Relaxed surfaces of Sc5B12Hf3NHg3 (P3m1)

Miller indices refer to the conventional cell with roughly a = 3.2 Å, c = 33.6 Å. A slab's termination, or an adsorbate's site, needn't be the most stable one. Unless it was free, the lattice is the bulk crystal's, which may come from another functional.

A (0001) slab (12 B, 3 Hf, 3 Hg, 1 N and 5 Sc atoms), relaxed in r2SCAN with the first 18 atoms held:
24
Lattice="3.1581 0 0 -1.5791 2.735 0 0 0 45.9249" pbc="T T F"
Sc 0 0 12.531
B 1.579 0.912 14.184
B 0 1.823 14.196
Hf 0 0 15.946
B 1.579 0.912 17.671
B 0 1.823 17.679
Hf 0 0 19.397
B 1.579 0.912 21.114
B 0 1.823 21.151
Sc 0 0 22.968
N 1.579 0.912 24.223
Sc 0 1.823 25.5
B 0 0 27.301
B 1.579 0.912 27.342
Hf 0 1.823 29.06
B 0 0 30.791
B 1.579 0.912 30.79
Sc 0 1.823 32.548
Hg 1.579 0.912 7.34
Hg 0 1.823 10.065
B 0 0 34.332
B 1.579 0.912 34.328
Sc 0 1.823 36.002
Hg 0 0 38.491

A (10-16) slab (60 B, 15 Hf, 15 Hg, 5 N and 25 Sc atoms), relaxed in r2SCAN with the first 46 atoms held:
120
Lattice="3.1581 0 0 0 37.3242 0 0 0 27.4366" pbc="T T F"
B 0 6.05 11.547
Sc 1.579 8.083 11.527
Sc 0 18.691 11.644
B 1.579 20.695 11.61
Hg 0 31.039 11.599
B 1.579 16.712 11.69
B 0 35.514 11.759
Sc 1.579 33.628 11.851
B 1.579 5.616 12.349
Hf 0 3.673 12.413
B 1.579 1.729 12.476
B 0 16.312 12.51
B 0 12.412 12.631
Hf 1.579 14.356 12.567
Sc 0 21.784 13.158
B 0 1.321 13.292
B 1.579 19.898 13.25
B 1.579 11.975 13.432
Hg 1.579 24.371 13.409
B 0 34.723 13.402
Hf 1.579 36.696 13.352
Sc 0 9.956 13.458
N 1.579 8.409 13.716
Hg 0 27.105 13.733
B 1.579 4.848 14.003
Sc 0 6.881 13.983
B 0 15.509 14.147
Sc 1.579 17.489 14.101
B 0 19.492 14.066
Hg 1.579 29.837 14.055
B 1.579 34.311 14.215
Sc 0 32.425 14.307
B 0 4.414 14.806
B 0 0.527 14.933
Hf 1.579 2.471 14.869
Hf 0 13.153 15.024
B 1.579 15.109 14.966
B 1.579 11.21 15.087
Sc 1.579 20.581 15.615
B 1.579 0.119 15.748
B 0 18.696 15.707
Hf 0 35.493 15.809
Sc 1.579 8.754 15.915
B 0 10.772 15.888
Hg 0 23.168 15.866
B 1.579 33.52 15.858
Hf 0 5.981 7.604
B 1.579 4.227 7.707
Hg 1.579 26.607 7.7
Sc 0 23.899 7.894
B 0 14.485 8.012
Hg 0 29.509 8.314
B 0 3.727 8.358
Hf 1.579 1.76 8.459
B 1.579 14.321 8.464
B 1.579 22.346 8.518
Sc 0 12.205 8.623
B 0 37.275 8.619
N 1.579 10.741 8.794
Hg 1.579 32.27 8.954
B 1.579 7.19 9.121
Sc 0 9.257 9.061
Sc 1.579 19.879 9.132
B 0 21.906 9.2
B 1.579 36.795 9.291
B 0 18.009 9.423
Sc 0 34.906 9.353
B 0 6.778 9.888
B 0 2.912 10.017
Hf 1.579 4.862 10.014
B 1.579 17.559 10.033
Hf 0 15.618 10.095
B 1.579 13.596 10.181
Hg 0 25.693 10.528
Sc 1.579 23.054 10.721
B 1.579 2.506 10.824
B 0 21.111 10.805
Hf 0 0.579 10.946
B 1.579 35.938 10.941
Sc 1.579 11.152 11.026
B 0 13.157 10.965
Hg 1.579 28.355 11.005
N 0 9.582 11.234
N 0 7.249 16.204
Sc 1.579 5.679 16.417
Hg 1.579 25.858 16.45
B 0 3.673 16.474
Sc 0 16.279 16.493
B 1.579 18.304 16.519
B 1.579 14.321 16.598
Sc 1.579 31.159 16.744
B 0 33.109 16.673
Hg 0 28.521 16.928
Hf 0 1.215 17.345
B 1.579 3.235 17.261
Hf 1.579 11.963 17.418
B 0 13.923 17.412
B 1.579 36.597 17.443
B 0 10.041 17.552
B 1.579 17.391 18.137
Sc 0 19.267 18.133
B 0 36.117 18.119
Hf 1.579 34.299 18.249
B 1.579 9.637 18.321
B 0 32.321 18.303
Sc 0 7.566 18.378
Hg 1.579 21.904 18.508
N 1.579 6.088 18.646
Sc 0 4.618 18.814
B 0 16.912 18.751
B 1.579 2.496 18.971
B 0 13.073 19.025
B 1.579 31.868 18.958
Sc 1.579 15.117 19.081
Hg 0 24.652 19.121
B 0 2.334 19.425
Sc 0 30.288 19.554
B 1.579 12.585 19.707
Hf 0 10.851 19.832
Hg 1.579 27.568 19.753

A (10-16) slab (60 B, 15 Hf, 15 Hg, 5 N and 25 Sc atoms), relaxed in r2SCAN with the first 46 atoms held:
120
Lattice="3.1581 0 0 0 37.3242 0 0 0 27.3157" pbc="T T F"
B 0 6.05 11.483
Sc 1.579 8.083 11.463
B 1.579 20.695 11.546
Hg 0 31.039 11.535
B 1.579 16.712 11.627
Sc 0 18.691 11.581
B 0 35.514 11.695
Sc 1.579 33.628 11.787
Hf 0 3.673 12.35
B 1.579 5.616 12.286
B 1.579 1.729 12.413
B 0 16.312 12.446
Hf 1.579 14.356 12.504
B 0 12.412 12.567
Sc 0 21.784 13.095
B 0 1.321 13.228
B 1.579 19.898 13.187
Hg 1.579 24.371 13.346
B 0 34.723 13.338
Hf 1.579 36.696 13.289
Sc 0 9.956 13.395
B 1.579 11.975 13.368
N 1.579 8.409 13.653
Hg 0 27.105 13.67
B 1.579 4.848 13.94
Sc 0 6.881 13.92
Sc 1.579 17.489 14.037
B 0 19.492 14.003
Hg 1.579 29.837 13.992
B 0 15.509 14.083
Sc 0 32.425 14.244
B 1.579 34.311 14.152
B 0 4.414 14.742
Hf 1.579 2.471 14.806
B 0 0.527 14.869
B 1.579 15.109 14.903
B 1.579 11.21 15.024
Hf 0 13.153 14.96
B 0 18.696 15.643
Sc 1.579 20.581 15.551
B 1.579 0.119 15.685
Hf 0 35.493 15.745
B 0 10.772 15.825
Hg 0 23.168 15.803
B 1.579 33.52 15.795
Sc 1.579 8.754 15.852
Hg 1.579 26.604 7.648
Hf 1.579 16.631 7.69
B 1.579 3.895 7.754
B 0 14.882 7.817
Sc 0 23.897 7.835
B 0 3.68 8.208
Hg 0 29.491 8.256
Hf 1.579 1.626 8.399
Sc 0 12.335 8.532
B 1.579 14.401 8.501
B 1.579 22.342 8.455
B 0 37.188 8.583
N 1.579 10.853 8.724
Hg 1.579 32.232 8.893
Sc 0 9.3 9.005
Sc 1.579 19.903 9.115
B 0 21.897 9.13
B 1.579 7.306 9.246
B 0 17.879 9.192
Sc 0 34.848 9.294
B 1.579 36.721 9.254
B 0 6.855 9.786
B 0 2.919 9.935
Hf 1.579 4.935 9.876
B 1.579 17.491 9.98
B 1.579 13.593 10.125
Hf 0 15.541 10.11
Hg 0 25.684 10.472
B 1.579 2.51 10.747
B 0 21.092 10.732
Sc 1.579 23.045 10.658
Hf 0 0.57 10.878
B 0 13.153 10.917
B 1.579 35.917 10.889
Sc 1.579 11.162 10.962
Hg 1.579 28.352 10.953
N 0 9.616 11.176
N 0 7.209 16.133
B 0 3.669 16.399
Sc 1.579 5.663 16.357
Sc 0 16.288 16.437
B 1.579 18.327 16.448
Hg 1.579 25.869 16.388
B 1.579 14.309 16.561
B 0 33.097 16.598
Sc 1.579 31.168 16.694
Hg 0 28.532 16.882
Hf 0 1.26 17.21
B 1.579 3.215 17.184
B 1.579 36.652 17.345
Hf 1.579 11.872 17.417
B 0 13.927 17.367
B 0 9.97 17.538
Sc 0 19.342 18.046
B 1.579 9.512 18.069
B 1.579 17.48 18.054
B 0 32.346 18.237
Hf 1.579 34.279 18.157
B 0 36.25 18.155
Sc 0 7.516 18.305
Hg 1.579 21.971 18.433
N 1.579 5.963 18.589
B 0 17.028 18.676
B 1.579 2.421 18.818
Sc 0 4.482 18.78
B 1.579 31.904 18.909
Sc 1.579 15.286 19.018
B 0 13.146 19.077
Hg 0 24.715 19.075
B 0 1.958 19.511
B 1.579 12.949 19.508
Sc 0 30.317 19.505
Hf 1.579 0.199 19.631
Hg 1.579 27.608 19.705

A (10-14) slab (48 B, 12 Hf, 12 Hg, 4 N and 20 Sc atoms), relaxed in r2SCAN with the first 50 atoms held:
96
Lattice="3.1581 0 0 0 35.2631 0 0 0 29.1304" pbc="T T F"
B 1.579 33.076 11.885
B 0 18.934 12.066
B 1.579 4.954 12.298
Sc 1.579 16.955 12.379
B 1.579 11.402 12.484
Hf 0 3.039 12.632
B 0 15.002 12.7
B 0 32.781 12.748
Sc 0 9.407 12.792
B 1.579 1.123 12.966
Sc 1.579 30.927 13.102
Hg 0 28.328 13.213
N 1.579 7.91 13.263
Hg 0 22.825 13.335
Hg 1.579 25.578 13.275
Sc 1.579 20.229 13.447
B 1.579 14.72 13.567
Sc 0 6.434 13.74
B 0 0.833 13.83
B 0 18.374 13.801
Hf 0 12.791 13.897
B 1.579 4.424 14.043
B 1.579 10.875 14.23
Hf 1.579 34.173 14.162
B 0 32.227 14.486
B 1.579 18.086 14.666
B 0 4.106 14.898
Sc 0 16.107 14.979
B 0 10.554 15.084
Hf 1.579 2.191 15.232
B 1.579 14.153 15.3
B 1.579 31.933 15.349
Sc 1.579 8.558 15.392
B 0 0.275 15.566
Sc 0 30.078 15.702
Hg 1.579 27.48 15.813
N 0 7.062 15.863
Hg 1.579 21.977 15.935
Hg 0 24.73 15.875
Sc 0 19.38 16.047
B 0 13.871 16.167
Sc 1.579 5.586 16.34
B 1.579 17.526 16.401
B 1.579 35.247 16.43
Hf 1.579 11.942 16.497
B 0 3.575 16.643
B 0 10.027 16.831
Hf 0 33.325 16.762
B 1.579 31.379 17.086
B 0 17.237 17.266
B 0 16.505 7.859
B 1.579 16.354 8.302
Hf 0 14.309 8.749
B 1.579 12.576 9.183
B 0 33.776 9.641
Sc 0 17.813 9.826
B 0 12.227 9.925
B 1.579 15.834 10.116
B 1.579 33.673 10.117
Sc 1.579 10.213 10.25
Hg 1.579 23.617 10.327
Hg 0 26.389 10.379
Hg 1.579 29.082 10.399
Sc 0 31.668 10.496
N 0 8.766 10.653
Sc 0 21.024 10.803
B 0 15.539 10.963
Sc 1.579 7.268 11.141
B 1.579 19.244 11.247
Hf 1.579 13.637 11.345
B 0 11.703 11.645
Hf 0 34.998 11.621
B 0 5.323 11.674
B 1.579 3.269 17.482
B 1.579 9.651 17.456
Sc 1.579 15.236 17.537
Hf 0 1.35 17.784
B 0 31.077 17.926
Sc 0 7.713 17.989
B 1.579 34.71 18.174
Sc 1.579 29.262 18.34
N 1.579 6.203 18.483
Sc 1.579 18.691 18.631
Hg 0 21.27 18.736
Hg 1.579 23.961 18.781
Sc 0 4.761 18.889
Hg 0 26.703 18.856
B 0 16.681 19.046
B 0 34.436 19.038
B 1.579 2.734 19.211
Hf 1.579 32.514 19.301
B 1.579 16.56 19.489
B 0 2.391 19.959
Hf 1.579 0.64 20.389
B 0 33.861 20.825
B 1.579 33.706 21.298

A (10-15) slab (60 B, 15 Hf, 15 Hg, 5 N and 25 Sc atoms), relaxed in r2SCAN with the first 61 atoms held:
120
Lattice="3.1581 0 0 1.5791 36.2051 0 0 0 30.3041" pbc="T T F"
B 1.579 0.198 11.833
B 1.579 10.486 12.091
B 3.158 18.028 12.214
Sc 3.158 8.473 12.255
Sc 1.579 16.032 12.384
N 1.579 6.947 12.617
B 3.158 14.06 12.565
B 1.579 36.052 12.674
Hf 3.158 34.111 12.867
Sc 3.158 5.44 12.987
B 1.579 3.413 13.145
B 1.579 32.146 13.05
B 1.579 13.717 13.409
Hf 3.158 11.769 13.599
Sc 1.579 19.22 13.685
B 1.579 9.835 13.795
Hg 3.158 21.818 13.76
B 3.158 17.345 13.905
Hg 1.579 24.568 13.898
B 3.158 31.791 13.89
B 3.158 3.035 13.975
Hg 3.158 27.316 14.034
Sc 1.579 29.915 14.109
Hf 1.579 1.101 14.17
B 1.579 35.371 14.366
B 3.158 9.452 14.624
B 1.579 16.995 14.747
Sc 1.579 7.44 14.787
Sc 3.158 14.999 14.917
N 3.158 5.914 15.149
B 1.579 13.027 15.097
B 3.158 35.019 15.207
Hf 1.579 33.078 15.4
Sc 1.579 4.407 15.519
B 3.158 31.113 15.583
B 3.158 2.38 15.677
B 3.158 12.684 15.942
Hf 1.579 10.736 16.132
Sc 3.158 18.187 16.217
B 3.158 8.802 16.327
Hg 1.579 20.785 16.293
B 1.579 16.312 16.437
Hg 3.158 23.535 16.43
B 1.579 30.758 16.422
B 1.579 2.002 16.507
Hg 1.579 26.283 16.566
Sc 3.158 28.882 16.642
Hf 3.158 0.068 16.703
B 3.158 34.338 16.898
B 1.579 8.419 17.156
Sc 3.158 6.407 17.32
B 3.158 15.962 17.279
Sc 1.579 13.966 17.449
B 3.158 11.994 17.63
N 1.579 4.881 17.682
B 1.579 33.986 17.739
Hf 3.158 32.045 17.932
Sc 3.158 3.374 18.052
B 1.579 30.08 18.115
B 1.579 1.347 18.21
B 1.579 11.651 18.474
B 3.158 15.911 7.843
B 1.579 15.729 8.276
B 1.579 34.096 8.332
Hg 1.579 26.797 8.462
Hf 3.158 13.659 8.573
Hg 3.158 29.433 8.655
B 3.158 33.942 8.797
B 1.579 11.901 8.881
Sc 1.579 31.935 9.011
B 3.158 11.499 9.595
Sc 1.579 9.468 9.774
Sc 3.158 17.07 9.897
B 1.579 15.08 10.047
N 3.158 8.001 10.071
Hf 1.579 35.135 10.405
Sc 1.579 6.47 10.452
B 3.158 33.172 10.515
B 3.158 4.49 10.816
Hg 1.579 22.799 10.755
B 3.158 14.723 10.869
Hg 3.158 25.522 11.041
Hf 1.579 12.796 11.118
Sc 3.158 20.203 11.1
B 3.158 10.853 11.278
B 1.579 4.052 11.367
B 1.579 18.397 11.423
Hg 1.579 28.334 11.417
B 1.579 32.835 11.355
Sc 3.158 30.939 11.545
Hf 3.158 2.181 11.692
Hf 3.158 9.67 18.617
Sc 1.579 17.179 18.783
B 1.579 7.785 18.945
B 3.158 29.711 18.93
B 3.158 0.978 19.026
B 3.158 15.271 18.966
Hg 3.158 19.827 18.982
Sc 1.579 27.871 19.196
Hf 3.158 35.252 19.186
Hg 1.579 22.542 19.287
B 1.579 33.324 19.438
B 3.158 7.347 19.487
Hg 3.158 25.262 19.523
Sc 1.579 5.363 19.85
B 1.579 14.927 19.796
Sc 3.158 12.894 19.932
N 3.158 3.827 20.235
B 3.158 32.987 20.283
Hf 1.579 31.048 20.398
Sc 1.579 2.36 20.536
B 3.158 0.32 20.715
Sc 3.158 16.22 21.293
B 3.158 36.129 21.433
B 1.579 14.209 21.542
Hg 1.579 18.733 21.546
Hf 1.579 34.349 21.733
B 3.158 14.042 21.978
B 3.158 32.283 22.021
B 1.579 32.09 22.475

A (01-11) slab (48 B, 12 Hf, 12 Hg, 4 N and 20 Sc atoms), relaxed in r2SCAN with the first 37 atoms held:
96
Lattice="3.1581 0 0 -1.5791 33.6345 0 0 0 25.7462" pbc="T T F"
B 1.579 18.471 10.836
B 0 5.329 10.994
B 1.579 15.034 11.117
Hg 0 26.155 11.124
B 0 1.858 11.277
N 1.579 11.926 11.37
B 0 22.075 11.457
B 1.579 8.827 11.623
Hg 1.579 31.405 11.61
B 0 18.546 11.745
B 1.579 5.395 11.903
B 0 15.068 12.029
B 1.579 1.92 12.187
Sc 1.579 23.803 12.231
Sc 0 10.749 12.381
Sc 1.579 20.371 12.511
Hf 0 7.19 12.671
Hg 0 28.892 12.73
Hf 1.579 16.894 12.794
Hf 0 3.75 12.952
Sc 1.579 13.346 13.084
Sc 0 0.346 13.23
B 0 22.229 13.274
B 1.579 9.012 13.437
B 0 18.693 13.562
B 1.579 5.551 13.72
B 0 15.257 13.843
Hg 1.579 26.377 13.85
B 1.579 2.08 14.003
N 0 12.148 14.096
B 1.579 22.298 14.183
B 0 9.049 14.349
Hg 0 31.627 14.336
B 1.579 18.768 14.471
B 0 5.618 14.629
B 1.579 15.29 14.755
B 0 2.143 14.913
Hf 0 3.372 7.613
Sc 0 0.083 7.697
Sc 1.579 13.054 7.731
B 0 21.863 8.197
B 1.579 8.553 8.349
Hg 1.579 26.109 8.281
B 1.579 4.96 8.355
Hg 0 31.27 8.426
B 0 14.718 8.536
B 0 18.261 8.465
B 1.579 1.691 8.58
N 0 11.863 8.65
B 1.579 21.928 8.671
B 0 8.586 8.827
B 1.579 18.288 8.964
B 0 5.151 9.156
B 1.579 14.839 9.298
B 0 1.751 9.461
Sc 0 23.753 9.498
Sc 1.579 10.628 9.555
Hg 1.579 28.875 9.605
Sc 0 20.184 9.812
Hf 1.579 6.898 9.962
Hf 0 16.598 10.096
Hf 1.579 3.512 10.287
Sc 1.579 0.103 10.447
Sc 0 13.127 10.427
B 1.579 22.07 10.547
B 0 8.812 10.717
Sc 0 24.052 15.025
Sc 1.579 10.944 15.075
Sc 0 20.574 15.24
Hf 1.579 7.429 15.332
Hf 0 17.129 15.456
Hg 1.579 29.025 15.521
Hf 1.579 4.031 15.683
Sc 0 13.554 15.91
Sc 1.579 0.458 15.979
B 1.579 22.405 16.006
B 0 9.22 16.149
B 1.579 18.885 16.279
B 0 5.821 16.473
B 1.579 15.525 16.554
B 0 2.322 16.786
N 1.579 12.254 16.875
B 0 22.467 16.888
B 1.579 9.214 17.027
B 0 18.986 17.148
Hg 0 26.527 17.077
B 1.579 2.345 17.278
B 1.579 5.998 17.274
B 0 15.738 17.376
Hg 1.579 31.857 17.451
Sc 0 11.117 17.695
Sc 1.579 24.061 17.745
Sc 1.579 20.754 17.877
Hf 0 7.606 18.006
Hf 1.579 17.286 18.122
Hg 0 29.27 18.431

A (10-12) slab (48 B, 12 Hf, 12 Hg, 4 N and 20 Sc atoms), relaxed in r2SCAN with the first 42 atoms held:
96
Lattice="3.1581 0 0 0 33.9665 0 0 0 28.1402" pbc="T T F"
Sc 0 32.988 11.731
Sc 0 12.115 12.02
B 1.579 17.484 11.972
B 1.579 7.639 12.213
Hg 1.579 30.437 12.238
Hf 0 2.392 12.281
B 1.579 20.978 12.542
Hf 0 15.628 12.593
N 1.579 10.708 12.714
Hg 0 27.729 12.72
Hf 0 5.798 12.836
B 1.579 0.518 12.899
B 1.579 13.786 13.216
Sc 0 19.071 13.155
Hg 1.579 25.018 13.201
Sc 0 9.322 13.411
B 1.579 3.955 13.459
Sc 0 22.469 13.709
B 0 0.36 13.796
B 1.579 17.189 13.771
B 1.579 7.382 14.019
B 0 13.599 14.109
B 1.579 20.691 14.343
B 0 3.801 14.358
Sc 1.579 32.548 14.43
Sc 1.579 11.674 14.719
B 0 17.043 14.671
B 0 7.199 14.912
Hg 0 29.997 14.938
Hf 1.579 1.952 14.98
B 0 20.538 15.242
Hf 1.579 15.188 15.292
N 0 10.268 15.413
Hg 1.579 27.289 15.419
Hf 1.579 5.358 15.536
B 0 0.078 15.598
B 0 13.346 15.915
Sc 1.579 18.63 15.854
Hg 0 24.578 15.901
Sc 1.579 8.882 16.111
B 0 3.515 16.159
Sc 1.579 22.028 16.408
B 1.579 1.31 7.878
B 0 1.272 8.363
B 1.579 17.986 8.733
B 1.579 8.108 8.961
Sc 1.579 33.318 9.039
B 0 17.908 9.215
Hg 0 30.749 9.341
B 0 8.017 9.425
Sc 1.579 12.582 9.466
Hf 1.579 2.809 9.65
Hg 1.579 28.085 9.731
N 0 11.284 9.993
Hf 1.579 16.027 9.97
Hg 0 25.349 10.12
B 0 0.936 10.201
Hf 1.579 6.185 10.228
Sc 1.579 19.546 10.498
Sc 1.579 9.826 10.645
B 0 14.235 10.562
B 0 4.379 10.788
Sc 1.579 22.855 10.977
B 1.579 0.8 11.097
B 0 17.666 11.094
B 0 7.848 11.333
B 1.579 14.016 11.423
B 1.579 4.221 11.667
B 0 21.183 11.69
B 0 16.782 16.437
B 1.579 33.871 16.472
B 0 6.958 16.714
B 1.579 13.147 16.794
B 0 20.255 17.036
B 1.579 3.357 17.055
Sc 0 32.133 17.154
B 1.579 16.626 17.312
Sc 0 11.17 17.481
Hf 0 1.522 17.621
B 1.579 6.75 17.576
Hf 0 14.836 17.893
B 1.579 20.109 17.926
Hg 1.579 29.682 18.046
N 1.579 9.706 18.137
Hf 0 4.94 18.182
Hg 0 26.973 18.409
Sc 0 18.169 18.493
Sc 0 8.41 18.666
B 1.579 12.98 18.702
Hg 1.579 24.309 18.772
B 1.579 3.056 18.911
Sc 0 21.746 19.064
B 0 12.899 19.158
B 0 2.989 19.421
B 1.579 19.82 19.775
B 0 19.766 20.227

A (10-11) slab (48 B, 12 Hf, 12 Hg, 4 N and 20 Sc atoms), relaxed in r2SCAN with the first 41 atoms held:
96
Lattice="3.1581 0 0 1.5791 33.6345 0 0 0 27.563" pbc="T T F"
B 3.158 0.956 11.602
Sc 1.579 12.308 11.613
Hg 3.158 25.265 11.755
B 3.158 4.432 11.885
Hf 1.579 15.857 11.903
B 3.158 7.863 12.165
Sc 1.579 19.333 12.186
N 3.158 10.962 12.418
Sc 3.158 32.869 12.376
Sc 1.579 22.765 12.466
Hf 1.579 2.638 12.654
B 3.158 14.071 12.672
Hf 1.579 6.078 12.934
B 3.158 17.507 12.952
Hg 1.579 30.367 13.086
Sc 1.579 9.637 13.225
B 3.158 21.043 13.24
B 3.158 0.82 13.42
B 1.579 13.956 13.577
B 3.158 4.291 13.703
Hg 3.158 27.706 13.784
B 1.579 17.434 13.861
B 3.158 7.752 13.985
B 1.579 20.963 14.149
B 1.579 0.734 14.328
Sc 3.158 12.086 14.339
Hg 1.579 25.043 14.481
B 1.579 4.209 14.611
Hf 3.158 15.634 14.629
B 1.579 7.641 14.891
Sc 3.158 19.111 14.912
N 1.579 10.74 15.144
Sc 1.579 32.646 15.102
Sc 3.158 22.542 15.192
Hf 3.158 2.416 15.379
B 1.579 13.848 15.397
Hf 3.158 5.855 15.66
B 1.579 17.285 15.678
Hg 3.158 30.145 15.812
Sc 3.158 9.414 15.95
B 1.579 20.821 15.966
B 3.158 17.898 7.869
B 3.158 1.237 8.341
B 1.579 17.856 8.356
B 1.579 1.228 8.834
B 3.158 8.076 8.881
Hg 1.579 25.348 8.911
Sc 3.158 12.571 9.029
Hf 3.158 16.042 9.257
B 1.579 8.021 9.353
Sc 3.158 19.588 9.508
N 1.579 11.318 9.659
Sc 3.158 22.907 9.721
Sc 1.579 33.016 9.652
Hf 3.158 2.852 9.999
B 1.579 14.304 9.99
B 1.579 17.763 10.249
Hg 3.158 30.496 10.175
Hf 3.158 6.263 10.299
Sc 3.158 9.918 10.427
B 1.579 21.307 10.564
Hg 1.579 27.927 10.607
B 1.579 1.025 10.694
B 3.158 14.155 10.866
B 1.579 4.507 11.002
B 3.158 17.646 11.142
B 1.579 8.001 11.272
B 3.158 21.184 11.435
B 1.579 0.599 16.147
B 3.158 13.72 16.29
B 1.579 4.071 16.434
B 3.158 17.216 16.543
Hg 1.579 27.527 16.545
B 1.579 7.545 16.706
B 3.158 20.747 16.866
B 3.158 0.5 17.031
Sc 1.579 11.801 17.133
B 3.158 3.983 17.338
Hf 1.579 15.475 17.263
Hg 3.158 24.968 17.539
B 3.158 7.407 17.582
Sc 1.579 18.853 17.589
Sc 3.158 32.454 17.833
N 3.158 10.397 17.904
Sc 1.579 22.443 17.888
Hf 1.579 2.199 18.048
B 3.158 13.695 18.211
Hf 1.579 5.652 18.332
Sc 1.579 9.147 18.536
B 1.579 13.645 18.674
B 3.158 20.59 18.734
Hg 1.579 30.243 19.14
B 3.158 3.833 19.211
B 1.579 20.565 19.195
Hg 3.158 27.585 19.365
B 1.579 3.806 19.724

A (10-10) slab (48 B, 12 Hf, 12 Hg, 4 N and 20 Sc atoms), relaxed in r2SCAN with the first 48 atoms held:
96
Lattice="3.1581 0 0 0 33.5232 0 0 0 28.6751" pbc="T T F"
B 1.579 1.567 12.058
B 1.579 5.049 12.058
B 1.579 8.521 12.058
Sc 1.579 12.87 12.058
Hf 1.579 16.43 12.058
Sc 1.579 19.918 12.058
Sc 1.579 23.361 12.058
Hg 1.579 30.989 12.058
B 0 1.555 12.97
B 0 5.041 12.97
B 0 8.484 12.97
N 0 11.594 12.97
B 0 14.712 12.97
B 0 18.16 12.97
B 0 21.708 12.97
Hg 0 28.393 12.97
Hf 1.579 3.317 13.882
Hf 1.579 6.767 13.882
Sc 1.579 10.338 13.882
B 1.579 14.672 13.882
B 1.579 18.161 13.882
B 1.579 21.702 13.882
Hg 1.579 25.795 13.882
Sc 1.579 33.424 13.882
B 0 1.567 14.793
B 0 5.049 14.793
B 0 8.521 14.793
Sc 0 12.87 14.793
Hf 0 16.43 14.793
Sc 0 19.918 14.793
Sc 0 23.361 14.793
Hg 0 30.989 14.793
B 1.579 1.555 15.705
B 1.579 5.041 15.705
B 1.579 8.484 15.705
N 1.579 11.594 15.705
B 1.579 14.712 15.705
B 1.579 18.16 15.705
B 1.579 21.708 15.705
Hg 1.579 28.393 15.705
Hf 0 3.317 16.617
Hf 0 6.767 16.617
Sc 0 10.338 16.617
B 0 14.672 16.617
B 0 18.161 16.617
B 0 21.702 16.617
Hg 0 25.795 16.617
Sc 0 33.424 16.617
B 0 18.134 7.871
Hg 1.579 25.502 8.151
B 1.579 18.131 8.359
Sc 0 23.278 9.319
Hf 0 16.397 9.406
Sc 0 19.957 9.368
Sc 0 12.918 9.463
B 0 1.577 9.689
B 0 8.429 9.674
B 1.579 8.41 10.149
B 1.579 1.608 10.185
N 1.579 11.72 10.192
B 1.579 14.725 10.278
B 1.579 18.191 10.254
B 1.579 21.73 10.285
Sc 0 10.388 11.07
Hg 0 25.813 11.062
Hf 0 3.317 11.216
Hf 0 6.736 11.235
B 0 14.649 11.164
B 0 18.15 11.153
B 0 21.694 11.16
Sc 0 33.367 11.156
Hf 1.579 16.485 17.437
B 1.579 1.577 17.528
B 1.579 5.056 17.533
B 1.579 8.539 17.521
Sc 1.579 19.872 17.487
Sc 1.579 23.442 17.499
Sc 1.579 12.814 17.601
Hg 1.579 31.027 17.799
B 0 1.566 18.412
B 0 5.045 18.441
B 0 8.474 18.405
N 0 11.479 18.484
B 0 14.787 18.528
B 0 21.688 18.497
Hg 0 28.242 18.499
B 1.579 14.774 18.993
B 1.579 21.689 18.964
Sc 1.579 10.284 19.215
Hf 1.579 3.331 19.294
Hf 1.579 6.789 19.296
Sc 1.579 0.003 19.397
B 0 5.051 20.321
B 1.579 5.066 20.836
Hg 0 31.543 20.953
Hg 1.579 28.946 21.091

A (01-14) slab (48 B, 12 Hf, 12 Hg, 4 N and 20 Sc atoms), relaxed in r2SCAN with the first 36 atoms held:
96
Lattice="3.1581 0 0 0 35.2631 0 0 0 25.319" pbc="T T F"
B 0 5.358 10.795
B 0 22.9 10.825
B 1.579 1.772 11.007
Hf 1.579 7.282 11.127
B 0 15.645 11.275
B 0 9.232 11.449
N 1.579 12.436 11.363
Hg 1.579 30.104 11.351
Hf 1.579 17.599 11.596
B 1.579 23.177 11.693
B 0 2.044 11.877
B 0 19.527 11.926
Sc 0 25.037 12.045
Hf 1.579 4.001 12.197
B 1.579 9.48 12.327
Hg 1.579 33.137 12.279
B 0 5.931 12.526
Sc 0 11.525 12.619
Sc 1.579 14.215 12.7
B 1.579 19.811 12.792
B 0 16.249 12.995
Hg 0 27.916 13.024
Sc 0 21.763 13.114
Sc 1.579 0.755 13.257
B 1.579 6.207 13.396
B 1.579 23.748 13.425
B 0 2.621 13.607
Hf 0 8.13 13.727
B 1.579 16.493 13.875
B 1.579 10.081 14.049
N 0 13.284 13.963
Hg 0 30.952 13.951
Hf 0 18.448 14.196
B 0 24.025 14.293
B 1.579 2.892 14.477
B 1.579 20.376 14.526
Sc 1.579 12.657 7.571
B 1.579 18.215 7.777
Sc 0 20.011 7.83
Hg 0 26.267 7.795
Sc 1.579 34.631 7.8
B 0 14.442 7.977
B 1.579 4.619 8.316
B 1.579 21.822 8.437
Hf 0 6.385 8.504
Hg 0 29.347 8.455
B 0 0.819 8.583
N 0 11.688 8.738
B 1.579 14.794 8.67
Hf 0 16.755 8.909
B 1.579 8.186 8.956
Hg 0 32.312 9.04
B 0 22.213 9.07
B 1.579 1.187 9.303
Sc 1.579 24.067 9.306
B 1.579 18.693 9.395
Hf 0 3.176 9.496
B 0 8.563 9.691
Sc 1.579 10.644 9.878
B 1.579 5.082 9.978
Sc 0 13.366 10.175
B 0 18.948 10.231
B 1.579 15.436 10.393
Hg 1.579 27.06 10.416
Sc 1.579 20.888 10.576
Sc 0 35.119 10.709
Sc 1.579 25.95 14.584
Hf 0 4.861 14.74
B 0 10.287 14.928
Hg 0 33.984 14.875
B 1.579 6.774 15.094
Sc 1.579 12.358 15.147
B 0 20.651 15.349
Sc 0 15.081 15.439
B 1.579 17.15 15.614
B 0 7.049 15.927
Sc 1.579 22.613 15.891
Sc 0 1.689 15.995
B 0 24.648 15.972
B 1.579 3.567 16.222
Hg 1.579 28.764 16.239
Hf 1.579 8.954 16.418
B 0 17.528 16.361
N 1.579 14.033 16.591
B 0 10.922 16.659
B 1.579 25.01 16.698
Hf 1.579 19.292 16.826
B 0 3.951 16.932
Hg 1.579 31.717 16.869
B 0 21.06 16.991
B 1.579 11.279 17.346
Hf 1.579 5.753 17.404
Sc 0 26.441 17.493
Hg 1.579 34.773 17.507
B 0 7.492 17.581
Sc 0 13.07 17.747
